Relaxed point defects in TiPtSn (F-43m)

Each is one defect in a periodic cell, named by the atoms that it adds and removes. Nearby atoms may have rearranged, and its site needn't be the most stable one. Unless it was free, the lattice is the bulk crystal's, which may come from another functional.

One Pt vacancy (Pt19Sn20Ti20), relaxed in r2SCAN:
59
Lattice="-3.0943 6.1887 9.283 6.1887 12.3773 12.3773 6.1887 0 -18.566" pbc="T T T"
Pt 4.653 1.537 -13.933
Sn 6.193 3.091 -12.382
Pt 4.655 4.65 -10.823
Sn 3.096 3.102 -9.281
Ti 3.129 6.22 -9.251
Sn 6.09 6.288 -9.187
Sn 3.193 6.288 -6.285
Sn 6.092 9.184 -6.288
Ti 3.093 3.108 -6.188
Ti 6.154 6.22 -6.221
Ti 9.276 9.292 -6.18
Pt 7.727 7.746 -4.653
Pt 1.548 1.544 -4.643
Pt 4.628 4.65 -4.649
Sn 3.09 3.091 -3.089
Ti 3.086 6.18 -3.102
Sn 6.186 6.19 -3.102
Ti 6.191 9.284 -3.109
Ti 9.298 12.377 -3.092
Pt 1.537 4.628 -1.536
Pt 4.641 7.732 -1.546
Pt 7.736 10.83 -1.547
Ti -0.001 6.175 -0.001
Sn 3.092 6.181 0.001
Ti 3.095 9.297 -0.001
Sn 6.187 9.285 0.001
Ti 6.174 12.377 -0.003
Sn 9.284 12.376 0.002
Ti 9.294 15.471 0.001
Sn 0.096 2.995 0.099
Pt 1.547 7.736 1.547
Pt 4.63 10.844 1.537
Pt 7.737 13.928 1.548
Ti 0.032 3.063 3.06
Sn 0.002 6.181 3.093
Ti 3.095 6.175 3.095
Sn 3.093 9.29 3.092
Ti 6.196 9.292 3.086
Sn 6.184 12.38 3.09
Pt 1.557 4.628 4.63
Pt 4.64 7.739 4.641
Pt 7.747 17.032 4.651
Ti 0.008 6.18 6.196
Sn 3.094 6.187 6.187
Ti 3.083 9.283 6.188
Ti 6.19 12.378 6.178
Sn 6.19 15.473 6.188
Pt 1.536 7.726 7.744
Pt 4.641 10.83 7.736
Ti -0.032 9.251 9.317
Sn 3.087 9.282 9.285
Ti 3.093 12.378 9.294
Sn 6.191 12.379 9.29
Ti 6.186 15.472 9.298
Pt 1.54 10.821 10.843
Pt 4.65 13.934 10.842
Sn 3.099 12.38 12.381
Pt 4.649 17.01 13.911
Sn 3.102 15.47 15.469
